Relaxed structures from a DFT study of these cases:
- an O vacancy with added F near the interface of amorphous HfO2 on amorphous In2O3
- an O vacancy near the interface of amorphous HfO2 on amorphous In2O3

They can include metastable forms and reference structures, such as a clean host or a free molecule. Learned potentials proposed many of the starting structures, and made any amorphous part.

A periodic cell (FHf40In52O157, net moment 1 μB), relaxed in r2SCAN:
250
Lattice="11 0 0 0 11 0 0 0 26.2338" pbc="T T T"
O 10.868 9.468 -0.002
O 9.529 7.117 0.25
Hf 7.731 8.108 0.232
O 5.841 9.449 0.236
Hf 5.58 5.481 0.34
O 0.029 4.546 0.371
O 3.892 6.45 0.507
In 9.836 0.229 0.645
O 1.047 0.807 0.577
In 1.812 5.694 0.612
O 7.733 0.854 0.728
O 2.736 3.675 0.984
O 2.798 9.664 1.113
In 5.739 0.329 1.394
In 0.77 2.901 1.421
In 4.326 8.281 1.443
O 3.787 1.263 1.588
O 6.485 7.156 1.608
O 8.665 9.319 1.661
O 9.892 1.993 1.893
In 10.733 8.326 1.918
In 7.926 2.898 2.061
O 5.586 4.592 2.104
O 1.533 7.26 2.075
In 2.127 0.144 2.461
O 6.11 2.006 2.626
In 4.195 3.058 2.708
O 1.012 4.757 2.873
O 8.27 4.798 2.915
O 0.196 10.184 3.049
O 5.616 10.141 3.201
O 1.368 1.954 3.283
O 4.273 7.475 3.404
In 7.502 9.209 3.354
In 6.501 5.937 3.458
In 10.145 5.335 3.612
In 2.363 6.441 3.799
O 10.065 7.462 3.757
In 10.269 1.45 3.928
O 8.236 2.067 4.106
O 3.504 4.506 4.169
O 7.182 7.58 4.485
O 2.674 10.561 4.496
In 6.335 0.967 4.583
O 4.356 1.993 4.65
In 1.583 3.605 4.655
O 10.44 3.435 4.776
In 4.229 9.041 4.853
O 7.906 10.488 4.924
In 0.78 9.588 5.031
O 2.237 8.051 5.276
O 6.419 4.997 5.412
In 8.294 3.577 5.592
O 1.286 5.59 5.557
O 10.706 0.475 5.691
O 9.217 5.49 5.652
In 8.966 7.522 5.663
In 4.793 3.71 5.827
In 3.201 0.86 6.144
O 5.089 10.67 6.16
O 6.682 2.376 6.256
O 1.839 2.554 6.433
O 10.362 8.905 6.48
O 4.605 7.898 6.642
In 8.981 10.556 6.675
In 10.769 4.946 6.981
In 2.627 6.74 6.996
In 6.015 6.332 7.148
O 4.173 5.188 7.246
O 7.567 7.896 7.177
O 9.637 3.126 7.445
In 0.328 1.598 7.529
O 4.205 2.326 7.48
O 1.875 10.898 7.623
In 5.999 1.371 7.925
In 5.705 9.33 7.875
O 1.555 5.025 8.138
O 7.395 10.757 8.1
O 10.057 6.454 8.272
O 10.114 0.128 8.403
In 2.967 3.62 8.543
O 7.284 5.142 8.603
O 1.687 7.71 8.576
In 0.385 9.309 8.566
O 4.699 10.948 9.045
In 8.258 7.181 9.077
O 5.943 7.645 9.114
O 1.498 2.179 9.368
In 8.709 3.527 9.359
In 2.658 0.362 9.618
O 6.62 2.377 9.658
In 0.67 6.1 9.679
O 9.566 8.864 9.677
In 8.619 10.821 9.988
O 10.433 4.416 10.058
O 4.039 4.189 10.194
In 6.032 4.482 10.184
O 1.33 10.003 10.453
O 9.335 1.83 10.647
In 5.565 0.826 10.908
O 6.661 10.011 10.898
In 0.36 2.89 11.088
O 7.917 7.322 11.183
In 5.668 8.015 11.16
O 7.823 4.278 11.332
O 3.567 7.441 11.256
O 3.583 1.131 11.382
O 0.469 7.149 11.447
O 1.682 4.703 11.579
O 5.726 5.91 11.736
In 9.694 8.284 11.78
In 1.995 8.615 11.846
In 3.652 5.425 11.95
O 9.038 10.306 12.044
In 8.274 2.593 12.434
O 6.717 1.201 12.559
In 7.651 5.894 12.745
O 0.954 1.599 12.752
O 10.232 3.686 12.905
In 0.215 5.521 12.924
In 3.033 2.278 13.053
O 4.473 3.716 13.129
O 5.836 8.653 13.209
In 7.194 10.247 13.197
In 10.497 0.019 13.298
O 0.187 9.059 13.269
O 9.496 6.808 13.4
O 3.125 9.098 13.543
O 9.254 1.568 14.025
O 7.212 3.509 14.202
O 1.628 3.922 14.243
O 3.957 6.101 14.162
O 3.65 1.057 14.64
Hf 0.122 2.681 14.596
O 6.684 6.048 14.591
O 8.708 9.304 14.65
Hf 4.524 8.105 14.701
Hf 5.406 4.327 14.808
O 0.757 6.414 14.765
In 2.24 10.477 14.782
O 0.495 0.588 15.143
Hf 10.408 8.028 15.085
O 6.869 0.345 15.198
Hf 2.436 5.514 15.507
Hf 7.931 2.206 15.615
O 1.17 8.865 15.642
O 9.687 3.638 15.67
O 3.602 3.863 15.944
O 6.156 8.45 15.875
O 3.831 9.771 16.078
Hf 4.927 0.617 16.207
O 5.9 2.603 16.279
O 9.18 6.522 16.251
O 3.336 7.199 16.329
Hf 7.11 6.839 16.468
Hf 8.084 10.061 16.462
O 9.136 0.817 16.585
O 0.912 2.502 16.63
O 5.69 5.349 16.726
O 10.022 9.299 16.846
Hf 9.383 4.759 17.282
Hf 2.227 8.557 17.285
Hf 0.075 0.827 17.37
O 1.831 5.108 17.413
O 8.052 3.225 17.48
O 6.213 10.717 17.58
O 3.688 1.139 17.681
Hf 2.608 3.152 17.651
O 7.853 8.371 17.756
O 1.46 10.46 17.828
Hf 6.26 3.982 18.006
O 0.662 7.462 18.087
O 7.649 5.604 18.267
O 4.428 3.438 18.566
O 10.644 4.513 18.772
Hf 9.947 8.608 18.79
O 8.551 10.367 18.782
O 10.092 1.599 19.028
O 1.532 1.7 18.998
O 2.988 9.017 19.142
Hf 6.666 9.576 19.091
O 5.842 7.744 19.226
Hf 2.865 0.125 19.349
Hf 1.196 5.824 19.346
O 2.196 3.959 19.636
F 3.181 6.484 19.654
O 9.019 7.234 19.901
Hf 0.261 2.942 20.141
O 6.13 4.44 20.123
Hf 7.122 6.382 20.245
O 10.539 9.895 20.232
O 4.899 10.159 20.223
Hf 8.986 0.572 20.411
Hf 4.169 3.536 20.547
O 3.858 1.547 20.642
O 7.204 1.733 20.583
O 0.502 7.401 20.608
Hf 4.183 8.113 20.561
O 7.285 10.191 21.017
O 0.308 4.896 21.162
O 8.47 5.088 21.238
O 1.934 10.755 21.225
O 9.608 2.462 21.339
O 5.468 6.835 21.478
Hf 5.692 0.641 21.596
Hf 0.861 9.076 21.716
Hf 7.463 3.45 21.803
Hf 9.905 6.505 21.826
O 3.253 4.654 21.938
O 1.156 2.452 21.956
O 7.832 7.529 22.021
O 2.81 8.101 22.018
O 5.399 2.76 22.184
O 9.358 0.097 22.368
O 10.03 8.502 22.622
O 4.242 10.936 22.779
Hf 2.462 1.031 22.87
Hf 8.089 9.527 22.874
Hf 1.355 4.425 22.997
O 6.441 4.817 23.065
O 0.71 6.456 23.148
Hf 10.225 1.771 23.299
Hf 6.459 6.821 23.39
O 6.792 0.305 23.457
O 8.209 2.771 23.505
Hf 4.454 4.378 23.604
O 6.149 8.853 23.571
O 0.807 0.598 23.849
O 3.01 2.798 23.812
O 1.164 9.032 23.812
O 9.286 6.245 23.885
O 4.555 6.427 23.938
O 10.78 3.643 23.965
Hf 2.623 7.29 23.99
O 2.528 5.204 24.466
Hf 5.025 10.272 24.568
Hf 10.487 7.853 24.682
O 8.571 8.966 24.782
O 3.132 0.415 24.906
O 3.527 8.895 24.901
O 9.355 1.101 25.014
Hf 7.438 1.781 25.12
In 9.431 4.738 25.334
O 6.901 6.53 25.392
O 5.03 3.871 25.485
O 5.502 1.108 25.564
O 1.286 7.333 25.588
Hf 1.784 10.065 25.586
In 3.571 2.239 25.883
O 7.864 3.579 26.17

A periodic cell (FHf40In52O157, charge -1), relaxed in r2SCAN:
250
Lattice="11 0 0 0 11 0 0 0 26.2338" pbc="T T T"
O 5.906 9.444 0.14
O 9.535 7.103 0.208
Hf 7.72 8.114 0.198
O 0.045 4.555 0.35
Hf 5.591 5.484 0.331
In 1.849 5.692 0.542
O 3.924 6.473 0.527
O 1.027 0.808 0.586
In 9.836 0.232 0.677
O 7.726 0.855 0.731
O 2.728 3.671 0.981
O 2.814 9.638 1.101
In 5.729 0.311 1.364
In 0.75 2.911 1.426
In 4.399 8.307 1.516
O 3.783 1.26 1.583
O 6.476 7.153 1.576
O 8.657 9.309 1.626
O 9.848 2.023 1.932
In 10.731 8.293 1.876
O 1.523 7.21 2.031
In 7.877 2.95 2.084
O 5.631 4.529 2.075
In 2.108 0.13 2.447
O 6.125 1.919 2.671
In 4.214 3.034 2.702
O 0.97 4.716 2.884
O 8.232 4.873 2.869
O 5.438 9.878 2.953
O 0.197 10.139 2.989
O 1.321 1.934 3.286
In 7.433 9.253 3.286
O 4.31 7.333 3.443
In 6.402 5.967 3.462
In 10.106 5.33 3.589
In 2.356 6.41 3.748
O 10.079 7.454 3.728
In 10.218 1.544 3.978
O 3.516 4.484 4.133
O 8.207 2.228 4.191
O 7.136 7.63 4.434
O 2.649 10.572 4.487
In 1.613 3.58 4.626
In 6.356 1.067 4.681
O 4.364 2.008 4.672
In 4.202 9.015 4.813
O 7.868 10.556 4.836
O 10.465 3.497 4.892
In 0.741 9.581 4.98
O 2.219 8.056 5.197
O 6.393 5.031 5.43
O 1.355 5.589 5.531
In 8.909 7.575 5.569
O 10.656 0.483 5.683
In 8.237 3.671 5.727
O 9.206 5.555 5.652
In 4.764 3.728 5.853
In 3.197 0.852 6.146
O 5.082 10.65 6.083
O 6.658 2.429 6.368
O 1.831 2.556 6.424
O 10.324 8.904 6.457
O 4.564 7.913 6.646
In 8.93 10.553 6.652
In 10.819 4.923 6.847
In 2.631 6.759 6.928
O 7.554 7.935 7.136
O 4.128 5.204 7.233
In 5.974 6.355 7.184
In 0.295 1.636 7.524
O 4.174 2.325 7.508
O 9.675 3.209 7.548
O 1.854 10.931 7.63
In 5.659 9.388 7.846
In 5.987 1.444 8.061
O 1.497 5.026 8.139
O 7.372 10.797 8.105
O 10.08 0.156 8.387
O 9.828 6.057 8.45
O 1.56 7.725 8.421
In 0.407 9.425 8.523
In 2.941 3.647 8.558
O 7.209 5.162 8.617
In 8.189 7.288 9.058
O 5.943 7.712 9.096
O 4.67 10.943 9.062
O 1.462 2.197 9.369
In 8.993 4.029 9.421
In 2.66 0.403 9.629
In 0.621 6.223 9.579
O 9.624 8.833 9.629
O 6.447 2.327 9.859
In 8.621 10.908 9.984
O 4.03 4.35 10.13
In 6.051 4.409 10.221
O 1.37 9.981 10.422
O 10.667 4.597 10.533
O 9.367 1.958 10.601
O 6.636 10.028 10.926
In 5.483 0.81 11.033
In 0.378 2.737 11.162
O 3.583 7.436 11.243
O 7.938 7.379 11.177
In 5.67 8.027 11.156
O 7.902 4.338 11.325
O 3.504 1.185 11.426
O 0.606 7.087 11.454
O 5.77 5.919 11.723
In 9.772 8.271 11.727
O 1.928 4.263 11.949
In 2.035 8.637 11.858
In 3.705 5.435 11.965
O 9.081 10.303 11.983
In 8.294 2.602 12.416
O 6.764 1.187 12.596
In 7.668 5.949 12.742
In 0.23 5.41 12.808
O 0.913 1.489 12.853
O 10.235 3.61 13.008
In 2.944 2.46 13.055
O 4.582 3.71 13.131
O 5.864 8.623 13.217
O 0.214 9.025 13.236
In 7.225 10.223 13.165
O 9.542 6.797 13.35
In 10.41 10.933 13.433
O 3.169 9.129 13.535
O 9.206 1.525 14.051
O 7.246 3.506 14.215
O 3.967 6.109 14.159
O 1.609 3.84 14.452
O 3.629 1.123 14.63
O 6.71 6.049 14.596
O 8.776 9.353 14.601
Hf 0.099 2.616 14.66
O 0.791 6.383 14.669
Hf 4.541 8.115 14.71
In 2.252 10.523 14.744
Hf 5.443 4.319 14.812
Hf 10.456 7.965 15.044
O 6.854 0.316 15.208
O 0.471 0.532 15.23
Hf 2.445 5.505 15.499
Hf 7.92 2.184 15.623
O 1.194 8.85 15.6
O 9.665 3.586 15.717
O 6.202 8.454 15.864
O 3.644 3.881 15.97
O 3.841 9.78 16.05
Hf 4.917 0.629 16.175
O 9.198 6.492 16.237
O 5.901 2.598 16.276
O 3.36 7.2 16.334
Hf 8.085 10.038 16.447
Hf 7.131 6.826 16.472
O 9.12 0.79 16.603
O 0.883 2.462 16.711
O 5.709 5.359 16.738
O 10.027 9.261 16.825
Hf 9.378 4.73 17.299
Hf 2.232 8.556 17.263
Hf 0.057 0.782 17.407
O 1.825 5.1 17.402
O 8.037 3.202 17.513
Hf 2.611 3.139 17.636
O 6.201 10.713 17.582
O 3.674 1.134 17.666
O 7.868 8.358 17.758
O 1.464 10.434 17.842
Hf 6.255 3.975 18.01
O 0.676 7.452 18.066
O 7.661 5.595 18.272
O 4.43 3.418 18.569
O 10.646 4.508 18.784
Hf 9.956 8.595 18.773
O 8.563 10.357 18.775
O 10.08 1.609 19.04
O 1.536 1.666 19.047
O 3.012 9.001 19.12
Hf 6.673 9.575 19.079
O 5.854 7.737 19.214
Hf 2.877 0.116 19.344
Hf 1.206 5.814 19.33
O 2.199 3.948 19.623
F 3.193 6.464 19.644
O 9.034 7.22 19.89
Hf 0.268 2.932 20.144
O 6.129 4.434 20.121
Hf 7.13 6.375 20.234
O 10.551 9.893 20.212
O 4.908 10.141 20.231
Hf 8.984 0.571 20.412
Hf 4.169 3.529 20.543
Hf 4.195 8.102 20.542
O 3.884 1.538 20.62
O 7.206 1.733 20.583
O 0.512 7.392 20.587
O 7.293 10.197 21.002
O 0.32 4.89 21.164
O 8.474 5.079 21.228
O 1.948 10.747 21.226
O 9.61 2.46 21.348
O 5.471 6.813 21.462
Hf 5.692 0.636 21.589
Hf 0.867 9.071 21.692
Hf 7.467 3.444 21.801
Hf 9.913 6.496 21.809
O 3.248 4.648 21.939
O 1.163 2.451 21.96
O 7.833 7.523 21.998
O 2.816 8.092 21.992
O 5.396 2.76 22.184
O 9.363 0.093 22.365
O 10.034 8.496 22.594
O 4.24 10.955 22.775
Hf 2.451 1.023 22.878
Hf 8.088 9.523 22.854
Hf 1.352 4.419 22.999
O 6.445 4.811 23.059
O 0.716 6.458 23.14
Hf 10.217 1.771 23.311
Hf 6.46 6.818 23.37
O 6.795 0.295 23.451
O 8.201 2.758 23.504
O 6.139 8.849 23.517
Hf 4.46 4.37 23.596
O 3.005 2.796 23.813
O 1.171 9.042 23.778
O 0.797 0.604 23.855
O 9.291 6.244 23.857
O 4.557 6.42 23.923
O 10.772 3.648 23.962
Hf 2.632 7.297 23.958
O 2.525 5.21 24.476
Hf 5.034 10.266 24.552
Hf 10.493 7.859 24.652
O 8.571 8.951 24.748
O 3.124 0.403 24.91
O 3.535 8.894 24.858
O 9.357 1.105 25.03
Hf 7.439 1.784 25.13
In 9.424 4.771 25.348
O 6.914 6.514 25.366
O 5.022 3.874 25.478
O 5.495 1.116 25.555
O 1.307 7.372 25.564
Hf 1.792 10.03 25.588
In 3.558 2.236 25.878
O 7.858 3.586 26.167
O 10.86 9.469 26.2

A periodic cell (FHf40In52O157, charge +1), relaxed in r2SCAN:
250
Lattice="11 0 0 0 11 0 0 0 26.2338" pbc="T T T"
O 10.867 9.476 0.012
Hf 7.732 8.111 0.233
Hf 5.6 5.466 0.347
O 9.531 7.131 0.266
O 5.832 9.45 0.262
O 0.021 4.551 0.388
O 3.906 6.431 0.516
In 9.831 0.233 0.641
O 1.046 0.812 0.588
In 1.819 5.689 0.579
O 7.728 0.872 0.742
O 2.735 3.674 0.994
O 2.789 9.662 1.125
In 5.734 0.33 1.403
In 0.771 2.903 1.428
In 4.311 8.271 1.42
O 3.785 1.263 1.598
O 6.509 7.146 1.625
O 8.661 9.332 1.671
O 9.898 1.988 1.9
In 10.731 8.319 1.913
In 7.926 2.874 2.064
O 5.589 4.586 2.119
O 1.527 7.242 2.068
In 2.123 0.144 2.464
O 6.104 2.003 2.646
In 4.191 3.056 2.713
O 1.012 4.748 2.89
O 8.265 4.748 2.99
O 0.202 10.174 3.066
O 5.625 10.155 3.232
O 1.373 1.95 3.295
O 4.264 7.488 3.395
In 7.497 9.19 3.352
In 6.507 5.928 3.463
In 10.152 5.33 3.622
In 2.361 6.434 3.79
O 10.049 7.455 3.754
In 10.281 1.437 3.928
O 8.243 2.018 4.11
O 3.502 4.506 4.177
O 7.173 7.572 4.497
O 2.677 10.557 4.506
In 6.335 0.95 4.587
O 4.348 1.993 4.659
In 1.577 3.604 4.666
O 10.434 3.422 4.779
In 4.231 9.041 4.85
O 7.899 10.448 4.943
In 0.788 9.582 5.04
O 2.239 8.042 5.273
O 6.418 4.998 5.421
In 8.296 3.573 5.554
O 1.274 5.588 5.561
O 10.71 0.466 5.696
O 9.223 5.485 5.667
In 8.963 7.515 5.663
In 4.795 3.709 5.828
In 3.199 0.862 6.145
O 6.685 2.377 6.245
O 5.09 10.676 6.168
O 1.833 2.552 6.443
O 10.364 8.895 6.477
O 4.611 7.904 6.637
In 8.987 10.549 6.675
In 10.761 4.941 7.005
In 2.621 6.732 6.992
O 4.173 5.192 7.24
In 6.014 6.334 7.151
O 7.575 7.888 7.184
O 9.629 3.112 7.436
In 0.324 1.591 7.532
O 4.205 2.33 7.478
O 1.876 10.892 7.615
In 5.997 1.367 7.909
In 5.71 9.329 7.876
O 1.561 5.021 8.133
O 7.396 10.759 8.088
O 10.07 6.46 8.288
O 10.115 0.116 8.4
In 2.963 3.612 8.545
O 7.277 5.141 8.6
O 1.69 7.701 8.571
In 0.378 9.288 8.574
O 4.699 10.948 9.031
In 8.263 7.171 9.083
O 5.936 7.643 9.108
In 8.696 3.51 9.349
O 1.498 2.167 9.364
In 2.657 0.351 9.611
O 6.619 2.376 9.639
In 0.69 6.079 9.698
O 9.558 8.864 9.677
O 10.441 4.382 10.006
In 8.616 10.815 9.99
O 4.037 4.188 10.189
In 6.028 4.481 10.185
O 1.337 9.989 10.439
O 9.322 1.82 10.635
In 5.566 0.82 10.897
O 6.664 10.011 10.87
In 0.351 2.885 11.086
O 7.913 7.316 11.18
In 5.666 8.011 11.158
O 7.824 4.276 11.316
O 3.561 7.44 11.251
O 3.585 1.132 11.362
O 0.456 7.154 11.443
O 1.667 4.727 11.544
O 5.723 5.908 11.731
In 9.685 8.284 11.787
In 1.988 8.612 11.855
In 3.646 5.427 11.953
O 9.033 10.307 12.043
In 8.271 2.595 12.429
O 6.715 1.201 12.544
O 0.954 1.601 12.744
In 7.648 5.886 12.747
O 10.228 3.69 12.884
In 0.215 5.523 12.932
In 3.034 2.268 13.046
O 4.461 3.717 13.119
O 5.834 8.664 13.194
In 7.192 10.254 13.204
In 10.478 0.008 13.327
O 0.189 9.059 13.262
O 9.489 6.807 13.399
O 3.126 9.105 13.539
O 9.253 1.579 14.019
O 7.207 3.514 14.188
O 1.617 3.942 14.223
O 3.953 6.106 14.156
O 3.651 1.058 14.632
Hf 0.121 2.688 14.591
O 6.675 6.053 14.587
O 8.723 9.33 14.64
Hf 4.524 8.113 14.7
Hf 5.399 4.33 14.805
O 0.754 6.424 14.765
In 2.241 10.482 14.786
O 0.498 0.598 15.139
Hf 10.405 8.031 15.091
O 6.87 0.354 15.191
Hf 2.434 5.523 15.507
Hf 7.93 2.216 15.612
O 1.166 8.874 15.641
O 9.684 3.649 15.659
O 3.594 3.868 15.935
O 6.168 8.461 15.857
O 3.835 9.777 16.074
Hf 4.926 0.623 16.208
O 9.174 6.529 16.247
O 5.899 2.612 16.272
O 3.335 7.21 16.321
Hf 7.107 6.846 16.468
Hf 8.083 10.069 16.463
O 9.137 0.826 16.581
O 0.909 2.514 16.622
O 5.687 5.354 16.722
O 10.015 9.296 16.846
Hf 9.382 4.765 17.28
Hf 2.222 8.563 17.286
Hf 0.074 0.843 17.374
O 1.832 5.118 17.414
O 8.05 3.234 17.474
O 6.214 10.725 17.576
O 3.685 1.148 17.679
Hf 2.605 3.161 17.652
O 7.844 8.378 17.756
O 1.457 10.469 17.823
Hf 6.258 3.99 18.006
O 0.658 7.469 18.087
O 7.647 5.611 18.267
O 4.425 3.45 18.565
O 10.642 4.52 18.772
Hf 9.943 8.614 18.794
O 8.548 10.374 18.783
O 10.088 1.608 19.032
O 1.527 1.71 18.993
O 2.983 9.027 19.14
Hf 6.662 9.585 19.093
O 5.838 7.753 19.228
Hf 2.862 0.134 19.349
Hf 1.192 5.831 19.347
O 2.193 3.967 19.64
F 3.177 6.492 19.655
O 9.013 7.243 19.906
Hf 0.256 2.95 20.145
O 6.127 4.447 20.125
Hf 7.119 6.389 20.246
O 10.535 9.902 20.235
O 4.895 10.17 20.222
Hf 8.982 0.578 20.415
Hf 4.165 3.546 20.547
O 3.857 1.556 20.641
O 7.2 1.74 20.59
O 0.496 7.408 20.609
Hf 4.179 8.121 20.558
O 7.281 10.197 21.022
O 0.303 4.902 21.167
O 8.464 5.097 21.244
O 1.931 10.765 21.226
O 9.603 2.469 21.346
O 5.465 6.844 21.48
Hf 5.686 0.65 21.596
Hf 0.856 9.085 21.715
Hf 7.459 3.458 21.808
Hf 9.901 6.512 21.829
O 3.248 4.66 21.947
O 1.15 2.457 21.961
O 7.829 7.535 22.031
O 2.807 8.113 22.018
O 5.394 2.77 22.189
O 9.355 0.103 22.373
O 10.028 8.507 22.628
O 4.239 10.942 22.786
Hf 2.455 1.036 22.874
Hf 8.087 9.532 22.879
Hf 1.352 4.431 23
O 6.437 4.823 23.076
O 0.712 6.464 23.151
Hf 10.222 1.776 23.301
Hf 6.446 6.828 23.389
O 6.788 0.318 23.466
O 8.208 2.789 23.517
Hf 4.451 4.379 23.608
O 6.151 8.861 23.589
O 3.006 2.801 23.82
O 1.163 9.041 23.813
O 0.803 0.605 23.859
O 9.293 6.249 23.898
O 4.543 6.43 23.934
O 10.783 3.644 23.976
Hf 2.62 7.298 23.983
O 2.518 5.21 24.483
Hf 5.021 10.281 24.57
Hf 10.486 7.858 24.684
O 8.576 8.976 24.791
O 3.129 0.417 24.914
O 3.527 8.895 24.913
O 9.346 1.11 25.02
Hf 7.43 1.787 25.119
In 9.431 4.727 25.33
O 6.894 6.542 25.396
O 5.029 3.867 25.491
O 5.499 1.108 25.578
O 1.288 7.349 25.592
Hf 1.781 10.065 25.587
In 3.567 2.24 25.887
O 7.853 3.594 26.188

A periodic cell (FHf40In52O157, charge +1), relaxed in HSE06:
250
Lattice="11 0 0 0 11 0 0 0 26.2338" pbc="T T T"
O 10.863 9.476 0.027
O 9.525 7.152 0.305
Hf 7.729 8.091 0.263
O 5.78 9.441 0.298
O 0.018 4.509 0.38
Hf 5.567 5.498 0.364
O 3.866 6.439 0.526
O 1.026 0.828 0.588
In 1.788 5.665 0.612
In 9.824 0.223 0.653
O 7.732 0.836 0.737
O 2.726 3.661 0.993
O 2.739 9.695 1.114
In 5.733 0.335 1.413
In 0.765 2.882 1.427
In 4.222 8.291 1.392
O 3.789 1.276 1.613
O 6.504 7.104 1.619
O 8.637 9.321 1.704
O 9.892 1.957 1.929
In 10.727 8.318 1.928
In 7.943 2.866 2.056
O 5.587 4.6 2.13
O 1.512 7.228 2.069
In 2.107 0.157 2.467
O 6.127 2.013 2.633
In 4.21 3.07 2.711
O 1.006 4.743 2.884
O 8.312 4.752 2.92
O 0.221 10.146 3.07
O 1.353 1.955 3.297
O 5.641 10.221 3.267
In 6.6 5.904 3.441
O 4.196 7.596 3.372
In 7.478 9.238 3.381
In 10.163 5.322 3.621
In 2.357 6.468 3.795
O 10.085 7.428 3.764
In 10.276 1.487 3.962
O 8.245 2.081 4.136
O 3.496 4.525 4.163
O 7.22 7.571 4.453
O 2.661 10.592 4.523
In 6.34 0.993 4.592
O 4.368 2.037 4.661
In 1.595 3.619 4.65
O 10.458 3.448 4.812
In 4.203 9.086 4.857
In 0.781 9.602 5.04
O 7.894 10.495 4.955
O 2.225 8.065 5.289
O 6.426 5.017 5.413
In 8.3 3.583 5.611
O 1.299 5.599 5.557
In 8.98 7.511 5.646
O 10.697 0.479 5.697
O 9.223 5.484 5.656
In 4.795 3.752 5.819
In 3.203 0.9 6.145
O 5.068 10.712 6.176
O 6.683 2.398 6.262
O 1.822 2.553 6.42
O 10.35 8.914 6.459
O 4.621 7.949 6.627
In 8.985 10.555 6.679
In 10.778 4.947 6.974
In 2.62 6.756 6.985
In 6.013 6.371 7.141
O 4.177 5.243 7.214
O 7.591 7.868 7.159
In 0.334 1.598 7.532
O 4.203 2.381 7.468
O 9.643 3.14 7.46
O 1.882 10.931 7.631
In 5.987 1.398 7.915
In 5.693 9.372 7.875
O 1.557 5.029 8.132
O 7.39 10.78 8.078
O 10.052 6.425 8.278
O 10.116 0.13 8.393
O 1.655 7.708 8.54
In 2.964 3.639 8.552
O 7.273 5.157 8.611
In 0.396 9.328 8.579
O 4.698 10.986 9.028
In 8.269 7.189 9.059
O 5.949 7.695 9.089
O 1.504 2.193 9.366
In 8.718 3.546 9.37
In 2.667 0.386 9.621
O 6.604 2.386 9.645
In 0.663 6.097 9.671
O 9.575 8.877 9.662
In 8.616 10.822 9.986
O 10.445 4.408 10.058
O 4.049 4.236 10.163
In 6.038 4.483 10.183
O 1.383 9.991 10.425
O 9.317 1.837 10.627
O 6.672 10.028 10.847
In 5.58 0.829 10.899
In 0.368 2.904 11.098
In 5.674 8.022 11.14
O 7.933 7.326 11.151
O 7.819 4.271 11.332
O 3.577 7.45 11.256
O 3.608 1.162 11.357
O 0.469 7.162 11.42
O 1.685 4.732 11.565
O 5.736 5.924 11.705
In 9.7 8.289 11.768
In 1.998 8.61 11.841
In 3.66 5.436 11.94
O 9.045 10.302 12.034
In 8.28 2.591 12.434
O 6.744 1.181 12.531
O 0.965 1.605 12.731
In 7.654 5.91 12.715
O 10.243 3.693 12.892
In 0.221 5.527 12.912
In 3.047 2.265 13.056
O 4.458 3.724 13.108
O 5.83 8.682 13.169
O 0.187 9.064 13.246
In 7.205 10.246 13.197
In 10.486 0.008 13.318
O 9.499 6.809 13.366
O 3.114 9.119 13.522
O 9.268 1.569 14.011
O 3.96 6.108 14.145
O 7.199 3.458 14.193
O 1.631 3.925 14.232
O 3.655 1.05 14.632
Hf 0.129 2.683 14.583
O 6.708 6.006 14.56
O 8.723 9.314 14.634
O 0.76 6.416 14.74
Hf 4.51 8.114 14.678
Hf 5.415 4.313 14.792
In 2.247 10.478 14.785
O 0.513 0.594 15.123
Hf 10.409 8.021 15.073
O 6.88 0.334 15.193
Hf 2.441 5.512 15.492
Hf 7.939 2.191 15.615
O 1.161 8.877 15.634
O 9.685 3.615 15.669
O 6.156 8.418 15.824
O 3.611 3.87 15.934
O 3.834 9.769 16.059
Hf 4.935 0.61 16.21
O 9.176 6.498 16.235
O 5.906 2.588 16.281
O 3.32 7.214 16.295
Hf 7.114 6.823 16.444
Hf 8.092 10.046 16.461
O 9.153 0.796 16.58
O 0.923 2.505 16.615
O 5.707 5.332 16.697
O 10.001 9.237 16.844
Hf 9.377 4.744 17.277
Hf 2.217 8.56 17.278
Hf 0.086 0.845 17.371
O 1.842 5.108 17.404
O 8.048 3.216 17.475
Hf 2.615 3.158 17.644
O 6.221 10.698 17.568
O 3.689 1.126 17.679
O 7.819 8.358 17.742
O 1.445 10.454 17.836
Hf 6.259 3.974 17.997
O 0.668 7.459 18.091
O 7.642 5.594 18.259
O 4.432 3.428 18.568
O 10.648 4.505 18.76
Hf 9.943 8.591 18.805
O 8.554 10.34 18.786
O 10.1 1.581 19.034
O 1.536 1.705 18.981
O 3.013 9.026 19.118
Hf 6.665 9.566 19.092
Hf 2.861 0.124 19.349
Hf 1.192 5.816 19.338
O 5.839 7.744 19.253
O 2.199 3.958 19.629
F 3.165 6.496 19.661
O 8.987 7.239 19.915
Hf 0.263 2.933 20.14
O 6.13 4.428 20.121
O 10.531 9.881 20.246
O 4.907 10.156 20.232
Hf 7.112 6.371 20.257
Hf 8.993 0.548 20.421
Hf 4.172 3.524 20.548
O 7.213 1.718 20.612
O 0.464 7.396 20.599
Hf 4.173 8.118 20.565
O 3.853 1.535 20.657
O 7.29 10.177 21.026
O 0.302 4.88 21.152
O 1.931 10.738 21.227
O 9.628 2.425 21.346
O 8.46 5.078 21.252
O 5.455 6.838 21.486
Hf 5.7 0.628 21.604
Hf 0.847 9.061 21.728
Hf 7.449 3.445 21.82
Hf 9.898 6.495 21.839
O 3.257 4.633 21.94
O 1.17 2.442 21.95
O 2.791 8.109 22.02
O 7.826 7.502 22.06
O 5.401 2.752 22.182
O 9.359 0.071 22.381
O 10.019 8.476 22.643
O 4.248 10.931 22.796
Hf 2.48 1.032 22.858
Hf 8.083 9.508 22.891
Hf 1.361 4.415 22.979
O 6.422 4.816 23.075
O 0.733 6.446 23.11
Hf 10.232 1.742 23.297
Hf 6.413 6.824 23.398
O 6.79 0.295 23.474
O 8.219 2.762 23.515
Hf 4.439 4.373 23.619
O 6.139 8.855 23.596
O 0.829 0.58 23.848
O 3.022 2.787 23.82
O 1.135 9.011 23.836
O 9.338 6.209 23.93
O 4.521 6.426 23.945
O 10.801 3.607 23.958
Hf 2.588 7.282 23.994
O 2.518 5.189 24.457
Hf 5.006 10.269 24.587
Hf 10.467 7.841 24.711
O 8.558 8.945 24.803
O 3.14 0.432 24.919
O 3.489 8.903 24.922
O 9.363 1.08 25.019
Hf 7.446 1.749 25.118
In 9.454 4.651 25.302
O 6.872 6.542 25.398
O 5.027 3.878 25.505
O 5.507 1.095 25.589
O 1.25 7.274 25.587
Hf 1.753 10.108 25.564
In 3.586 2.245 25.894
O 7.898 3.536 26.178
